Relaxed structures from a DFT study of these cases:
- an O vacancy with added H near the interface of amorphous Al2O3 on amorphous InGaZnO4
- an O vacancy near the interface of amorphous Al2O3 on amorphous InGaZnO4

They can include metastable forms and reference structures, such as a clean host or a free molecule. Learned potentials proposed many of the starting structures, and made any amorphous part.

A periodic cell (Al52Ga20HIn20O157Zn20, charge +1), relaxed in r2SCAN:
270
Lattice="11 0 0 0 11 0 0 0 25.6374" pbc="T T T"
O 7.508 9.29 0.158
O 0.177 9.881 0.218
Ga 8.448 3.541 0.361
In 2.51 3.956 0.588
Zn 3.472 0.581 0.708
O 5.683 7.22 0.653
Zn 6.515 10.738 0.815
O 8.853 5.218 1.008
Ga 5.652 5.345 1.03
In 10.904 6.104 1.139
In 3.559 7.561 1.088
O 1.381 7.705 1.087
In 9.33 9.017 1.055
O 5.945 3.306 1.252
O 3.797 5.422 1.272
O 3.301 9.839 1.637
O 3.023 2.2 1.715
O 9.211 2.526 1.686
Zn 0.111 2.78 1.74
O 0.419 0.847 1.758
Zn 1.412 9.664 1.823
O 0.896 4.466 2.177
O 5.701 0.262 2.458
O 9.622 7.421 2.493
O 8.731 10.473 2.501
Ga 5.838 2.107 2.59
O 6.351 5.597 2.85
Zn 8.375 5.722 2.896
Ga 10.299 0.23 3.085
O 4.272 7.705 3.099
Ga 2.85 1.998 3.519
O 0.346 9.655 3.481
Zn 8.896 2.825 3.573
In 4.194 9.865 3.575
O 1.055 6.688 3.68
O 7.197 2.027 3.815
O 4.612 2.659 3.899
Ga 10.697 7.901 3.95
Zn 4.991 4.682 3.973
Ga 1.316 4.857 3.983
O 9.321 4.557 4.225
In 7.351 10.884 4.198
O 2.857 0.356 4.289
O 1.552 2.985 4.317
Zn 2.87 7.082 4.287
In 6.02 7.32 4.306
O 10.098 1.395 4.495
O 5.975 9.378 4.521
O 3.193 5.142 4.557
O 7.903 6.906 5.045
Zn 1.503 10.111 5.043
O 2.907 8.799 5.149
Ga 5.703 2.426 5.532
O 6.185 4.223 5.511
O 8.745 10.048 5.532
Zn 0.142 2.912 5.687
O 10.634 8.088 5.744
O 0.844 4.905 5.907
O 6.575 0.902 5.971
In 8.281 4.997 5.96
O 5.007 6.796 6.119
In 2.784 4.086 6.427
In 9.76 0.53 6.523
O 4.125 2.356 6.59
In 8.665 8.226 6.629
O 0.805 10.736 6.744
Zn 0.283 6.536 6.754
In 3.864 8.286 6.95
Zn 2.745 0.917 7.049
O 9.713 2.626 7.015
O 1.5 2.524 7.177
O 4.135 10.388 7.311
Zn 5.65 5.397 7.375
O 9.405 6.287 7.403
O 1.728 7.682 7.622
In 6.34 10.817 7.692
O 7.417 4.433 7.787
O 7.017 8.807 7.815
Ga 0.801 9.295 7.923
O 3.999 4.521 8.063
O 8.415 0.417 8.171
In 8.069 2.558 8.51
O 6.056 1.884 8.642
Ga 4.385 2.708 8.563
O 10.092 9.03 8.604
In 0.238 3.048 8.797
Zn 8.519 5.513 9.031
O 3.307 1.166 9.099
O 4.18 8.323 9.058
Ga 3.855 10.222 9.223
O 5.926 6.109 9.266
O 1.938 9.762 9.364
O 10.923 1.112 9.517
O 9.433 3.811 9.637
Zn 2.242 7.604 9.589
In 6.292 8.143 9.665
O 5.669 10.4 9.835
O 1.704 3.886 9.992
In 9.329 10.948 10.028
Zn 1.628 0.536 10.089
Ga 9.973 7.896 10.121
O 8.306 7.064 10.23
Ga 4.679 5.277 10.314
O 4.537 3.408 10.39
O 0.475 6.92 10.364
Zn 6.085 1.3 10.553
O 8.039 1.534 10.592
O 3.191 6.399 10.762
Ga 2.879 2.997 11.198
O 9.742 9.364 11.289
In 1.211 5.322 11.569
O 2.184 1.382 11.687
In 9.198 2.865 11.706
O 3.402 9.355 11.806
O 5.909 8.475 11.95
O 5.431 5.923 12.003
Zn 7.522 6.278 11.957
Ga 4.226 7.502 11.961
O 5.201 1.23 12.235
O 10.984 3.658 12.23
Zn 5.025 10.329 12.334
O 8.131 4.543 12.392
O 2.833 4.228 12.539
O 10.116 1.064 12.732
Ga 0.938 1.257 13.017
Ga 9.811 8.944 13.086
O 8.32 7.744 13.229
Ga 2.313 9.136 13.304
Zn 4.357 4.892 13.414
O 0.571 8.293 13.379
O 3.271 7.371 13.505
O 0.594 5.616 13.606
Ga 5.925 2.048 13.67
O 7.779 2.183 13.749
Ga 6.705 8.448 13.742
O 1.545 10.754 13.904
O 5.879 3.852 14.02
Al 0.095 3.987 14.013
Al 7.767 4.05 14.042
O 6.259 10.196 14.046
O 1.006 2.499 14.325
Al 0.687 6.994 14.597
O 9.518 9.962 14.572
In 9.322 1.098 14.762
O 9.473 3.778 14.803
O 7.495 5.563 15.05
O 3.133 9.243 15.12
O 5.77 7.616 15.223
O 4.141 5.716 15.345
Al 3.646 7.515 15.319
O 5.33 1.467 15.368
O 10.247 7.27 15.557
Al 1.954 10.449 15.639
Al 6.195 10.946 15.641
O 1.984 6.787 15.732
O 3.094 3.423 15.826
Al 5.842 5.711 15.808
Al 8.701 6.514 15.987
Al 9.864 8.996 16.02
Al 1.446 2.531 16.063
O 0.694 4.276 16.054
Al 2.46 5.068 16.085
O 7.838 0.317 16.204
O 2.269 1.002 16.312
O 8.229 8.258 16.348
Al 4.625 2.79 16.395
O 0.489 9.674 16.39
O 10.59 1.884 16.493
Al 9.906 3.611 16.625
O 5.782 4.126 16.771
O 5.546 9.774 16.786
Al 6.544 8.249 16.889
O 9.024 5.186 17.138
O 8.139 2.831 17.155
O 3.981 7.66 17.328
O 6.696 6.41 17.367
Al 7.375 4.364 17.5
Al 7.916 1.192 17.734
O 2.738 10.174 17.727
Al 4.199 9.322 17.825
O 4.298 1.969 17.91
O 2.537 5.225 17.864
Al 2.65 1.064 18.137
O 1.581 2.594 18.079
Al 1.005 9.584 18.104
Al 2.785 6.863 18.402
O 10.37 3.545 18.485
O 6.494 0.618 18.646
Al 10.898 1.803 18.584
O 1.417 7.945 18.624
O 10.219 9.095 18.593
O 9.325 0.835 18.732
Al 1.255 4.292 18.723
O 6.78 8.563 18.685
O 0.864 0.218 18.846
O 0.218 5.723 19.103
Al 7.267 6.884 19.078
O 7.609 4.656 19.236
Al 9.524 5.022 19.233
O 8.988 6.813 19.295
Al 10.724 7.449 19.309
Al 5.089 1.561 19.449
O 4.568 9.369 19.625
Al 9.477 10.323 19.636
Al 6.386 10.036 19.757
O 3.362 0.901 19.875
O 3.54 6.663 20.016
O 6.03 6.373 20.288
O 0.442 1.961 20.44
O 2.086 4.208 20.419
O 5.848 2.93 20.471
O 7.983 10.219 20.491
Al 6.454 4.628 20.572
Al 0.919 0.235 20.731
Al 4.887 7.784 20.72
O 5.589 0.42 20.884
O 2.037 9.802 20.876
Al 3.737 10.486 20.938
O 9.715 4.703 20.991
O 0.019 7.552 21.05
O 10.394 10.399 21.098
Al 2.959 5.527 21.246
O 6.202 8.823 21.449
Al 1.296 3.019 21.486
Al 6.557 1.743 21.774
Al 10.988 5.826 21.815
Al 1.591 8.222 21.787
O 3.613 8.262 21.967
Al 7.571 9.696 22.122
O 8.171 2.446 22.208
O 7.088 4.868 22.234
O 1.747 6.37 22.171
O 4.315 4.813 22.329
O 2.632 2.368 22.494
Al 8.804 4.282 22.477
O 0.926 0.474 22.554
O 0.509 4.06 22.638
O 3.848 10.915 22.773
Al 10.545 10.262 22.887
O 7.097 0.235 23.017
O 8.978 9.067 23.004
O 5.462 2.195 23.149
Al 4.006 3.215 23.084
O 9.67 5.975 23.065
Al 2.404 0.774 23.328
Al 5.809 5.423 23.34
O 0.709 8.882 23.291
Al 4.163 8.317 23.609
Al 5.385 0.144 23.735
O 5.445 7.066 23.663
Al 8.564 1.66 23.783
Al 9.269 7.489 23.781
O 9.908 0.528 24.163
O 9.346 3.544 24.155
Al 0.117 3.873 24.322
O 5.4 9.423 24.287
H 7.756 7.166 24.389
O 2.852 8.168 24.741
O 3.901 3.23 24.816
O 6.146 4.612 24.859
O 2.09 0.451 24.985
Al 6.44 8.079 24.975
Al 1.029 8.41 25.02
O 7.479 2.166 25.109
Al 5.705 2.738 25.149
O 0.963 5.115 25.215
O 10.254 7.618 25.232
O 5.231 0.878 25.373
O 0.552 2.522 25.363
Al 0.367 0.704 25.506

A periodic cell (Al52Ga20HIn20O157Zn20, net moment 1 μB), relaxed in r2SCAN:
270
Lattice="11 0 0 0 11 0 0 0 25.6374" pbc="T T T"
O 7.626 9.476 0.14
O 0.329 9.948 0.201
Ga 8.326 3.793 0.322
In 2.588 3.969 0.49
Zn 3.6 0.557 0.716
O 5.751 7.199 0.652
Zn 7.08 0.26 0.766
In 9.442 9.078 1.021
O 5.853 3.244 1.146
Ga 5.712 5.305 1.095
O 9.001 5.358 1.103
In 3.61 7.546 1.093
In 10.984 6.158 1.197
O 1.437 7.751 1.16
O 3.858 5.424 1.258
O 3.1 2.23 1.637
O 9.104 2.681 1.588
O 3.369 9.81 1.577
O 0.416 0.982 1.726
Zn 0.006 2.914 1.651
Zn 1.492 9.706 1.874
O 0.976 4.482 2.161
O 5.821 0.308 2.322
O 8.759 10.652 2.348
O 9.658 7.569 2.518
Ga 5.796 2.142 2.566
O 6.401 5.548 2.862
Zn 8.457 5.844 2.975
Ga 10.334 0.318 3.053
O 4.304 7.698 3.094
Ga 2.834 2.05 3.438
Zn 8.861 2.902 3.505
O 0.37 9.753 3.477
In 4.27 9.883 3.502
O 1.04 6.724 3.679
O 7.173 2.102 3.789
O 4.591 2.694 3.886
Zn 4.992 4.713 4.003
Ga 1.332 4.882 3.978
Ga 10.731 7.997 3.977
O 2.873 0.359 4.092
In 7.368 10.946 4.122
O 9.387 4.57 4.245
O 1.597 3.013 4.344
Zn 2.865 7.127 4.276
In 6.04 7.33 4.309
O 10.083 1.48 4.446
O 6.035 9.396 4.439
O 3.198 5.196 4.564
O 7.948 6.891 4.976
Zn 1.585 10.213 5.034
O 2.946 8.853 5.114
O 8.777 10.067 5.42
Ga 5.684 2.438 5.518
O 6.177 4.234 5.529
Zn 0.113 2.984 5.667
O 10.661 8.147 5.775
O 6.544 0.895 5.914
O 0.85 4.939 5.898
In 8.302 4.981 5.966
O 5.045 6.838 6.125
In 9.757 0.566 6.447
In 2.779 4.096 6.421
O 4.109 2.359 6.592
In 8.658 8.254 6.579
O 0.821 10.778 6.729
Zn 0.279 6.555 6.758
In 3.858 8.31 6.939
O 9.688 2.66 6.988
Zn 2.697 0.958 7.122
O 1.471 2.56 7.181
O 4.112 10.421 7.312
Zn 5.655 5.417 7.374
O 9.396 6.318 7.388
O 1.736 7.702 7.615
In 6.322 10.837 7.659
O 7.412 4.45 7.792
O 7.022 8.831 7.784
Ga 0.801 9.316 7.893
O 8.415 0.428 8.099
O 4.006 4.537 8.059
In 8.066 2.562 8.485
O 6.055 1.881 8.628
Ga 4.396 2.728 8.558
O 10.102 9.057 8.622
In 0.233 3.067 8.813
Zn 8.515 5.532 9.021
O 3.295 1.2 9.136
O 4.177 8.344 9.053
Ga 3.847 10.243 9.222
O 5.935 6.133 9.269
O 1.93 9.788 9.355
O 10.908 1.15 9.589
O 9.409 3.813 9.628
Zn 2.253 7.629 9.585
In 6.3 8.17 9.652
O 5.661 10.41 9.828
In 9.327 10.898 9.938
O 1.724 3.895 9.992
Zn 1.606 0.53 10.143
Ga 9.99 7.899 10.132
O 8.32 7.07 10.236
Ga 4.694 5.289 10.314
O 4.563 3.417 10.387
O 0.502 6.935 10.386
Zn 6.09 1.287 10.551
O 8.044 1.485 10.57
O 3.205 6.414 10.761
Ga 2.899 2.988 11.176
O 9.777 9.371 11.299
In 1.264 5.343 11.574
O 2.181 1.399 11.729
In 9.18 2.834 11.664
O 3.38 9.361 11.836
Zn 7.526 6.253 11.948
O 5.442 5.926 12.008
Ga 4.227 7.51 11.973
O 5.893 8.489 11.966
O 10.948 3.708 12.148
O 5.223 1.228 12.252
O 8.134 4.513 12.404
Zn 5.02 10.33 12.355
O 2.856 4.22 12.519
O 10.135 1.141 12.809
Ga 0.96 1.296 13.085
Ga 9.799 8.903 13.08
O 8.305 7.717 13.217
Ga 2.287 9.123 13.323
Zn 4.365 4.891 13.409
O 0.558 8.255 13.423
O 3.265 7.348 13.512
Ga 5.928 2.038 13.704
O 0.654 5.565 13.674
O 7.781 2.186 13.825
Ga 6.695 8.427 13.754
Al 0.001 3.977 13.89
O 1.508 10.756 13.932
O 5.873 3.845 14.032
Al 7.764 4.049 14.063
O 6.266 10.182 14.065
O 1.006 2.612 14.354
Al 0.679 6.959 14.649
O 9.486 9.911 14.566
In 9.306 1.04 14.787
O 9.489 3.867 14.843
O 7.474 5.556 15.056
O 3.101 9.227 15.116
O 5.746 7.597 15.222
O 4.133 5.687 15.348
Al 3.659 7.504 15.32
O 5.321 1.437 15.394
O 10.224 7.212 15.595
Al 1.929 10.429 15.662
Al 6.198 10.917 15.665
Al 5.831 5.662 15.823
O 1.988 6.766 15.773
O 3.069 3.388 15.869
Al 8.67 6.46 16.039
Al 9.828 8.951 16.018
Al 1.392 2.521 16.115
Al 2.497 5.048 16.119
O 7.842 0.272 16.234
O 2.23 0.989 16.324
O 10.531 1.866 16.433
Al 4.594 2.736 16.433
O 0.707 4.258 16.42
O 8.204 8.211 16.367
O 0.448 9.652 16.394
Al 9.844 3.565 16.674
O 5.739 4.079 16.793
O 5.542 9.746 16.797
Al 6.517 8.199 16.92
O 8.077 2.792 17.212
O 8.933 5.131 17.214
O 3.976 7.672 17.291
O 6.639 6.371 17.376
Al 7.284 4.302 17.617
O 2.717 10.149 17.722
Al 7.913 1.142 17.769
Al 4.196 9.317 17.84
O 4.284 1.903 17.95
O 2.604 5.218 17.892
O 1.531 2.522 18.127
Al 0.968 9.562 18.104
Al 2.624 1.029 18.165
Al 2.753 6.888 18.329
O 10.281 3.472 18.537
Al 1.125 4.312 18.475
O 6.495 0.532 18.649
O 1.371 7.927 18.59
O 10.19 9.075 18.617
Al 10.892 1.785 18.725
O 6.755 8.492 18.707
O 9.325 0.813 18.775
O 0.851 0.174 18.876
O 0.105 5.732 18.909
Al 7.203 6.777 19.134
Al 9.448 5.014 19.219
O 7.465 4.703 19.336
Al 10.674 7.418 19.286
O 8.932 6.804 19.361
Al 5.115 1.493 19.481
O 4.567 9.338 19.63
Al 9.489 10.305 19.674
Al 6.395 9.966 19.766
O 3.32 0.856 19.923
O 3.473 6.765 19.948
O 1.858 4.251 20.298
O 5.956 6.373 20.341
O 0.448 1.879 20.524
O 5.985 2.784 20.465
O 7.994 10.165 20.513
Al 1 0.169 20.744
Al 4.866 7.755 20.733
Al 6.163 4.611 20.768
O 5.573 0.33 20.879
O 2.062 9.71 20.859
O 9.762 4.664 20.957
Al 2.969 5.445 20.994
O 0.078 7.456 21.03
Al 3.77 10.434 20.966
O 10.436 10.394 21.12
Al 1.344 3.012 21.445
O 6.214 8.749 21.474
O 4.39 4.567 21.624
Al 1.696 8.111 21.707
Al 6.599 1.635 21.816
Al 0.104 5.689 21.754
O 3.631 8.259 21.998
O 1.861 6.27 22.102
Al 7.585 9.614 22.133
O 8.26 2.335 22.244
O 7.197 4.873 22.305
Al 8.848 4.148 22.374
O 2.716 2.437 22.48
O 1.065 0.364 22.584
O 0.507 3.989 22.627
O 3.894 10.915 22.776
Al 4.16 3.362 22.907
Al 10.587 10.331 22.892
O 6.999 0.103 22.999
O 9.046 9.098 23.004
O 5.623 2.385 23.126
O 9.891 6.005 23.075
Al 2.516 0.86 23.329
O 0.599 8.701 23.279
Al 9.991 7.676 23.485
O 5.067 6.487 23.592
Al 4.164 7.943 23.622
Al 6.579 5.751 23.711
Al 5.379 10.841 23.762
Al 8.713 1.759 23.879
O 10.009 0.572 24.178
O 9.329 3.58 24.16
H 7.5 7.169 24.199
O 5.398 9.125 24.232
Al 0.12 3.988 24.318
O 4.085 3.49 24.669
O 2.844 8.106 24.741
O 2.195 0.593 24.992
Al 5.711 2.605 25.03
O 6.763 4.689 25.117
Al 1.102 8.419 25.097
O 5.223 0.807 25.239
O 7.519 1.98 25.178
O 1.022 5.194 25.205
O 10.332 7.669 25.237
Al 6.568 8.237 25.201
O 0.585 2.616 25.327
Al 0.485 0.79 25.513

A periodic cell (Al52Ga20HIn20O157Zn20, charge +1), relaxed in r2SCAN:
270
Lattice="11 0 0 0 11 0 0 0 25.6374" pbc="T T T"
O 7.514 9.293 0.152
O 0.184 9.896 0.214
In 2.495 3.95 0.582
Zn 3.492 0.586 0.697
Ga 8.193 3.469 0.665
O 5.674 7.245 0.659
Zn 6.525 10.737 0.811
Ga 5.654 5.391 1.017
O 8.823 5.146 1.086
In 10.88 6.1 1.143
In 3.539 7.557 1.088
O 1.366 7.713 1.094
In 9.336 9.03 1.052
O 6.151 3.289 1.244
O 3.805 5.405 1.272
O 3.305 9.845 1.623
O 3.095 2.215 1.708
Zn 0.039 2.811 1.712
O 0.43 0.876 1.752
O 9.167 2.438 1.814
Zn 1.414 9.677 1.815
O 0.882 4.461 2.178
O 5.71 0.267 2.45
O 9.623 7.422 2.487
O 8.736 10.466 2.516
Ga 5.843 2.102 2.599
O 6.34 5.596 2.845
Zn 8.375 5.753 2.961
Ga 10.301 0.255 3.071
O 4.262 7.705 3.095
Ga 2.855 2.005 3.505
O 0.348 9.669 3.472
In 4.194 9.865 3.563
Zn 8.903 2.803 3.705
O 1.053 6.685 3.677
O 7.178 2.027 3.858
O 4.619 2.676 3.887
Ga 10.707 7.913 3.939
Zn 4.989 4.692 3.982
Ga 1.309 4.854 3.985
In 7.362 10.877 4.218
O 2.864 0.361 4.269
O 1.564 2.985 4.319
O 9.334 4.557 4.263
Zn 2.862 7.087 4.291
In 6.012 7.323 4.304
O 10.119 1.371 4.529
O 5.974 9.379 4.507
O 3.189 5.149 4.557
O 7.908 6.901 5.019
Zn 1.508 10.126 5.033
O 2.91 8.808 5.145
Ga 5.721 2.423 5.528
O 6.189 4.227 5.517
O 8.745 10.048 5.558
Zn 0.156 2.897 5.698
O 10.636 8.083 5.734
O 0.846 4.898 5.91
O 6.579 0.893 5.989
In 8.279 5.006 5.982
O 5.011 6.798 6.117
In 2.789 4.082 6.42
In 9.775 0.513 6.563
O 4.134 2.355 6.579
In 8.675 8.224 6.636
Zn 0.287 6.534 6.746
O 0.821 10.731 6.744
In 3.87 8.291 6.947
O 9.716 2.618 7.024
Zn 2.757 0.914 7.053
O 1.509 2.521 7.181
O 4.14 10.387 7.315
Zn 5.647 5.399 7.38
O 9.406 6.288 7.405
O 1.739 7.675 7.612
In 6.349 10.813 7.709
O 7.416 4.433 7.801
O 7.013 8.797 7.808
Ga 0.812 9.287 7.918
O 3.999 4.519 8.058
O 8.421 0.41 8.206
In 8.073 2.557 8.516
O 6.058 1.887 8.643
Ga 4.389 2.71 8.557
O 10.099 9.014 8.578
In 0.244 3.053 8.798
Zn 8.52 5.515 9.041
O 3.315 1.166 9.098
O 4.185 8.321 9.058
Ga 3.859 10.218 9.229
O 5.928 6.108 9.268
O 1.942 9.758 9.362
O 10.929 1.107 9.495
O 9.44 3.816 9.637
Zn 2.248 7.598 9.582
In 6.297 8.143 9.665
O 5.673 10.402 9.84
O 1.709 3.893 9.99
Zn 1.633 0.537 10.078
Ga 9.977 7.903 10.105
In 9.332 10.984 10.082
O 8.309 7.072 10.226
Ga 4.685 5.278 10.322
O 4.541 3.409 10.388
O 0.477 6.922 10.354
Zn 6.074 1.316 10.553
O 8.028 1.563 10.603
O 3.195 6.4 10.761
Ga 2.882 3.002 11.196
O 9.75 9.364 11.281
In 1.216 5.33 11.566
O 2.183 1.387 11.675
In 9.197 2.89 11.71
O 3.41 9.364 11.798
O 5.434 5.929 12.005
Zn 7.523 6.296 11.959
Ga 4.23 7.508 11.958
O 5.916 8.478 11.95
O 5.2 1.236 12.238
O 10.989 3.667 12.228
Zn 5.034 10.334 12.334
O 8.131 4.563 12.39
O 2.838 4.231 12.537
O 10.116 1.062 12.7
Ga 0.937 1.262 13.004
Ga 9.819 8.948 13.081
O 8.325 7.754 13.226
Ga 2.319 9.146 13.297
Zn 4.36 4.894 13.415
O 0.577 8.302 13.369
O 3.273 7.383 13.5
O 0.597 5.628 13.598
Ga 5.934 2.053 13.668
O 7.79 2.194 13.74
Ga 6.711 8.458 13.744
O 1.546 10.762 13.895
O 5.885 3.857 14.016
Al 0.102 4 14.014
Al 7.769 4.064 14.04
O 6.268 10.206 14.043
O 0.998 2.499 14.314
Al 0.691 7.005 14.59
O 9.523 9.973 14.561
In 9.331 1.107 14.752
O 9.475 3.794 14.795
O 7.495 5.577 15.043
O 3.138 9.256 15.111
O 5.773 7.626 15.22
O 4.146 5.726 15.335
Al 3.651 7.527 15.313
O 5.341 1.476 15.365
O 10.25 7.284 15.548
Al 1.958 10.46 15.632
Al 6.205 10.956 15.64
O 1.989 6.798 15.722
O 3.099 3.432 15.811
Al 5.846 5.722 15.807
O 0.699 4.286 16.032
Al 8.706 6.526 15.979
Al 9.865 9.01 16.014
Al 1.448 2.541 16.051
Al 2.466 5.078 16.071
O 7.849 0.327 16.197
O 2.273 1.015 16.301
O 8.23 8.269 16.338
Al 4.63 2.8 16.387
O 0.489 9.689 16.381
O 10.591 1.896 16.479
Al 9.905 3.62 16.617
O 5.785 4.136 16.767
O 5.551 9.783 16.78
Al 6.547 8.256 16.886
O 8.143 2.845 17.142
O 9.028 5.199 17.13
O 3.983 7.672 17.314
O 6.702 6.416 17.364
Al 7.38 4.376 17.498
Al 7.924 1.206 17.727
O 2.738 10.188 17.713
O 2.545 5.238 17.848
Al 4.199 9.334 17.814
O 4.299 1.981 17.901
Al 2.652 1.079 18.127
O 1.584 2.61 18.064
Al 1.005 9.601 18.096
Al 2.785 6.877 18.389
O 10.376 3.558 18.473
O 6.499 0.632 18.629
Al 10.904 1.82 18.584
O 1.421 7.963 18.61
O 10.22 9.111 18.585
O 9.332 0.854 18.727
Al 1.265 4.308 18.71
O 6.783 8.569 18.677
O 0.866 0.234 18.84
O 0.226 5.74 19.077
Al 7.269 6.892 19.079
O 7.622 4.656 19.235
Al 9.536 5.034 19.225
O 8.992 6.821 19.295
Al 10.729 7.464 19.299
Al 5.091 1.575 19.441
O 4.568 9.376 19.609
Al 9.482 10.342 19.632
Al 6.386 10.047 19.738
O 3.35 0.92 19.864
O 3.543 6.682 20.001
O 6.027 6.366 20.276
O 0.457 1.984 20.437
O 2.107 4.232 20.396
O 5.847 2.927 20.473
O 7.983 10.231 20.475
Al 6.454 4.619 20.563
Al 0.932 0.255 20.725
Al 4.889 7.793 20.706
O 5.566 0.419 20.852
O 2.049 9.82 20.872
Al 3.752 10.509 20.925
O 9.757 4.707 20.98
O 0.031 7.571 21.036
O 10.402 10.423 21.092
Al 2.969 5.55 21.236
O 6.213 8.81 21.427
Al 1.323 3.048 21.472
Al 6.561 1.711 21.798
Al 0.016 5.848 21.812
Al 1.597 8.248 21.778
O 3.627 8.276 21.965
Al 7.564 9.702 22.104
O 8.171 2.426 22.182
O 7.097 4.877 22.223
O 1.768 6.411 22.159
O 4.316 4.836 22.329
Al 8.816 4.304 22.442
O 0.937 0.49 22.548
O 2.653 2.378 22.479
O 0.607 4.123 22.636
O 3.856 10.931 22.77
Al 10.546 10.291 22.882
O 7.004 0.19 22.969
O 9.684 6.011 23.039
O 8.979 9.098 23
Al 4.008 3.239 23.087
O 5.485 2.258 23.159
Al 2.415 0.792 23.318
Al 5.82 5.428 23.329
O 0.702 8.897 23.29
Al 4.152 8.291 23.613
Al 5.376 0.099 23.747
O 5.456 7.068 23.665
Al 8.718 1.847 23.799
Al 9.276 7.516 23.765
O 9.411 3.555 24.023
O 9.941 0.573 24.166
Al 0.126 3.914 24.3
O 5.355 9.406 24.334
H 7.763 7.18 24.381
O 2.834 8.14 24.737
O 3.909 3.231 24.826
O 6.123 4.629 24.866
O 2.103 0.483 24.98
Al 6.439 8.084 24.973
Al 1.018 8.409 25.017
O 7.531 2.195 25.082
Al 5.733 2.733 25.083
O 0.96 5.147 25.223
O 10.242 7.623 25.235
O 5.258 0.89 25.365
O 0.554 2.561 25.369
Al 0.382 0.727 25.5
